Relaxed structures: I41/amd MoB(001) on Fm-3m KCl(100)

10 cells of MoB(001) on 5 of KCl(100), with [130] along [01-3]; the film is strained by +0.2% and +0.2% in the plane and +0.0% along its normal. The learned potential PET-MAD placed the film on the substrate, for up to three pairs of terminations. DFT then relaxed up to 6 Å on each side of the interface, with the rest of the substrate held and the rest of the film rigid, and the same atoms of each slab alone.

The interface (60 B, 30 Cl, 30 K and 60 Mo atoms), relaxed in r2SCAN+rVV10:
180
Lattice="4.4126 8.8252 0 -8.8252 4.4126 0 0 0 43.2" pbc="T T F"
Cl -0.002 0.002 6.713
K -2.207 2.208 6.739
Cl -4.415 4.414 6.713
Cl -0.002 4.414 6.713
K -6.62 6.621 6.739
K -2.207 6.621 6.739
K 2.205 6.621 6.739
Cl -4.415 8.827 6.713
Cl -0.002 8.827 6.713
K -2.207 11.033 6.739
Cl -2.204 2.209 9.832
K -8.818 4.418 9.831
K -4.405 4.418 9.831
K 0.007 4.418 9.831
Cl -6.617 6.622 9.832
Cl -2.204 6.622 9.832
Cl 2.209 6.622 9.832
K -4.405 8.83 9.831
K 0.007 8.83 9.831
Cl -2.204 11.035 9.832
Cl 0 0 12.956
K -2.206 2.206 12.956
Cl -4.413 4.413 12.956
Cl 0 4.413 12.956
K -6.619 6.619 12.956
K -2.206 6.619 12.956
K 2.206 6.619 12.956
Cl -4.413 8.825 12.956
Cl 0 8.825 12.956
K -2.206 11.031 12.956
K 0 0 16.076
Cl -2.206 2.206 16.076
K -4.413 4.413 16.076
K 0 4.413 16.076
Cl -6.619 6.619 16.076
Cl -2.206 6.619 16.076
Cl 2.206 6.619 16.076
K -4.413 8.825 16.076
K 0 8.825 16.076
Cl -2.206 11.031 16.076
K -6.6 6.603 19.143
K -2.212 6.646 19.142
Cl -4.374 4.384 19.204
Cl 0.007 4.418 19.23
Cl 0.043 8.844 19.206
Cl 4.383 8.819 19.204
Cl -4.439 8.864 19.205
K -2.201 11.037 19.154
K -2.179 2.21 19.26
K 2.193 6.628 19.264
Cl -2.167 6.587 22.125
Cl -6.629 6.66 22.131
Cl -2.193 11.037 22.172
K -8.701 4.399 22.331
K -0.089 8.851 22.336
K -4.411 4.437 22.354
K 0.016 4.419 22.381
K -4.385 8.812 22.355
Cl -2.11 1.981 22.828
Cl 2.162 6.865 22.824
B -0.157 2.908 25.403
B -3.287 3.358 25.422
B -6.352 3.784 25.398
B 0.246 5.958 25.404
B -2.833 6.412 25.427
B -5.9 6.867 25.426
B 3.814 8.626 25.396
B 0.688 9.064 25.398
B -2.381 9.493 25.398
B -5.447 9.92 25.422
Mo -1.95 1.596 25.629
Mo 2.039 7.269 25.631
Mo 1.595 4.196 25.834
Mo -1.504 4.67 25.835
Mo -4.589 5.103 25.847
Mo -7.665 5.545 25.806
Mo -1.069 7.734 25.811
Mo -4.144 8.176 25.847
Mo -0.629 10.832 25.803
Mo -3.692 11.271 25.8
Mo -0.194 2.881 27.647
Mo 0.286 5.985 27.648
Mo 3.768 8.628 27.63
Mo 0.737 9.063 27.631
Mo -3.253 3.314 27.66
Mo -6.355 3.772 27.658
Mo -2.822 6.417 27.684
Mo -5.912 6.862 27.682
Mo -2.38 9.507 27.659
Mo -5.48 9.964 27.659
B -1.941 1.562 28.321
B 1.583 4.208 28.324
B -1.492 4.659 28.325
B -4.582 5.086 28.332
B -7.688 5.53 28.315
B 2.033 7.305 28.321
B -1.046 7.749 28.316
B -4.152 8.192 28.332
B -0.608 10.824 28.313
B -3.713 11.28 28.313
B -0.4 1.339 29.367
B -3.481 1.778 29.37
B 0.046 4.433 29.369
B -3.04 4.868 29.384
B -6.136 5.311 29.384
B 0.492 7.528 29.368
B -2.598 7.968 29.384
B -5.693 8.411 29.384
B -2.16 11.052 29.372
B -5.252 11.501 29.369
Mo -1.716 3.11 30.078
Mo -4.81 3.545 30.075
Mo -7.9 3.99 30.069
Mo 1.808 5.756 30.078
Mo -1.272 6.202 30.074
Mo -4.367 6.639 30.082
Mo -7.461 7.077 30.074
Mo 2.252 8.846 30.078
Mo -0.834 9.289 30.069
Mo -3.924 9.734 30.075
Mo -0.395 1.344 31.855
Mo -3.484 1.786 31.855
Mo 0.046 4.433 31.855
Mo -3.043 4.874 31.855
Mo -6.132 5.316 31.855
Mo 0.487 7.522 31.855
Mo -2.602 7.963 31.855
Mo -5.69 8.405 31.855
Mo -2.16 11.052 31.855
Mo -5.249 11.493 31.855
B -1.719 3.109 32.553
B -4.808 3.55 32.553
B -7.897 3.992 32.553
B 1.811 5.757 32.553
B -1.278 6.198 32.553
B -4.367 6.639 32.553
B -7.456 7.08 32.553
B 2.252 8.845 32.553
B -0.837 9.287 32.553
B -3.926 9.728 32.553
B -1.941 1.564 33.626
B 1.589 4.212 33.626
B -1.5 4.653 33.626
B -4.588 5.094 33.626
B -7.677 5.535 33.626
B 2.03 7.3 33.626
B -1.058 7.742 33.626
B -4.147 8.183 33.626
B -0.617 10.831 33.626
B -3.706 11.272 33.626
Mo -0.174 2.888 34.255
Mo -3.263 3.329 34.255
Mo -6.352 3.77 34.255
Mo 0.267 5.977 34.255
Mo -2.822 6.418 34.255
Mo -5.911 6.859 34.255
Mo 3.797 8.624 34.255
Mo 0.708 9.065 34.255
Mo -2.381 9.507 34.255
Mo -5.47 9.948 34.255
Mo -1.94 1.567 36.153
Mo 1.59 4.214 36.153
Mo -1.499 4.655 36.153
Mo -4.588 5.097 36.153
Mo -7.677 5.538 36.153
Mo 2.031 7.303 36.153
Mo -1.058 7.744 36.153
Mo -4.147 8.185 36.153
Mo -0.616 10.833 36.153
Mo -3.705 11.274 36.153
B -0.174 2.892 36.482
B -3.263 3.333 36.482
B -6.351 3.775 36.482
B 0.267 5.981 36.482
B -2.821 6.422 36.482
B -5.91 6.864 36.482
B 3.797 8.629 36.482
B 0.709 9.07 36.482
B -2.38 9.511 36.482
B -5.469 9.952 36.482

The strained slab of I41/amd MoB(001) alone (60 B and 60 Mo atoms), relaxed in r2SCAN+rVV10:
120
Lattice="4.4126 8.8252 0 -8.8252 4.4126 0 0 0 25.6" pbc="T T F"
B -0.169 2.89 7.23
B -3.257 3.332 7.23
B -6.346 3.773 7.23
B 0.273 5.979 7.23
B -2.816 6.42 7.23
B -5.905 6.862 7.23
B 3.803 8.627 7.23
B 0.714 9.068 7.23
B -2.375 9.509 7.23
B -5.464 9.95 7.23
Mo -1.934 1.567 7.638
Mo 1.596 4.214 7.638
Mo -1.492 4.656 7.638
Mo -4.581 5.097 7.638
Mo -7.67 5.538 7.638
Mo 2.038 7.303 7.638
Mo -1.051 7.744 7.638
Mo -4.14 8.186 7.638
Mo -0.61 10.833 7.638
Mo -3.699 11.274 7.638
Mo -0.169 2.89 9.489
Mo -3.257 3.332 9.489
Mo -6.346 3.773 9.489
Mo 0.273 5.979 9.489
Mo -2.816 6.42 9.489
Mo -5.905 6.862 9.489
Mo 3.803 8.627 9.489
Mo 0.714 9.068 9.489
Mo -2.375 9.509 9.489
Mo -5.464 9.95 9.489
B -1.934 1.567 10.159
B 1.596 4.214 10.159
B -1.492 4.655 10.159
B -4.581 5.097 10.159
B -7.67 5.538 10.159
B 2.038 7.303 10.159
B -1.051 7.744 10.159
B -4.14 8.185 10.159
B -0.61 10.833 10.159
B -3.699 11.274 10.159
B -0.389 1.346 11.209
B -3.478 1.787 11.209
B 0.052 4.435 11.209
B -3.037 4.876 11.209
B -6.126 5.317 11.209
B 0.493 7.524 11.209
B -2.596 7.965 11.209
B -5.684 8.406 11.209
B -2.154 11.053 11.209
B -5.243 11.495 11.209
Mo -1.713 3.111 11.907
Mo -4.802 3.552 11.907
Mo -7.891 3.993 11.907
Mo 1.817 5.758 11.907
Mo -1.272 6.2 11.907
Mo -4.361 6.641 11.907
Mo -7.449 7.082 11.907
Mo 2.258 8.847 11.907
Mo -0.83 9.288 11.907
Mo -3.919 9.73 11.907
Mo -0.389 1.346 13.69
Mo -3.478 1.787 13.69
Mo 0.052 4.435 13.69
Mo -3.037 4.876 13.69
Mo -6.126 5.317 13.69
Mo 0.493 7.524 13.69
Mo -2.595 7.965 13.69
Mo -5.684 8.406 13.69
Mo -2.154 11.053 13.69
Mo -5.243 11.495 13.69
B -1.713 3.111 14.388
B -4.802 3.552 14.388
B -7.891 3.993 14.388
B 1.817 5.758 14.388
B -1.272 6.199 14.388
B -4.361 6.641 14.388
B -7.45 7.082 14.388
B 2.258 8.847 14.388
B -0.831 9.288 14.388
B -3.92 9.729 14.388
B -1.935 1.566 15.461
B 1.595 4.213 15.461
B -1.494 4.654 15.461
B -4.582 5.096 15.461
B -7.671 5.537 15.461
B 2.037 7.302 15.461
B -1.052 7.743 15.461
B -4.141 8.184 15.461
B -0.611 10.832 15.461
B -3.7 11.273 15.461
Mo -0.168 2.889 16.09
Mo -3.257 3.33 16.09
Mo -6.346 3.772 16.09
Mo 0.273 5.978 16.09
Mo -2.816 6.419 16.09
Mo -5.905 6.861 16.09
Mo 3.803 8.626 16.09
Mo 0.714 9.067 16.09
Mo -2.375 9.508 16.09
Mo -5.463 9.949 16.09
Mo -1.934 1.568 17.988
Mo 1.596 4.216 17.988
Mo -1.493 4.657 17.988
Mo -4.582 5.098 17.988
Mo -7.67 5.54 17.988
Mo 2.037 7.305 17.988
Mo -1.052 7.746 17.988
Mo -4.14 8.187 17.988
Mo -0.61 10.835 17.988
Mo -3.699 11.276 17.988
B -0.168 2.894 18.317
B -3.257 3.335 18.317
B -6.345 3.776 18.317
B 0.274 5.982 18.317
B -2.815 6.424 18.317
B -5.904 6.865 18.317
B 3.804 8.63 18.317
B 0.715 9.071 18.317
B -2.374 9.512 18.317
B -5.463 9.954 18.317
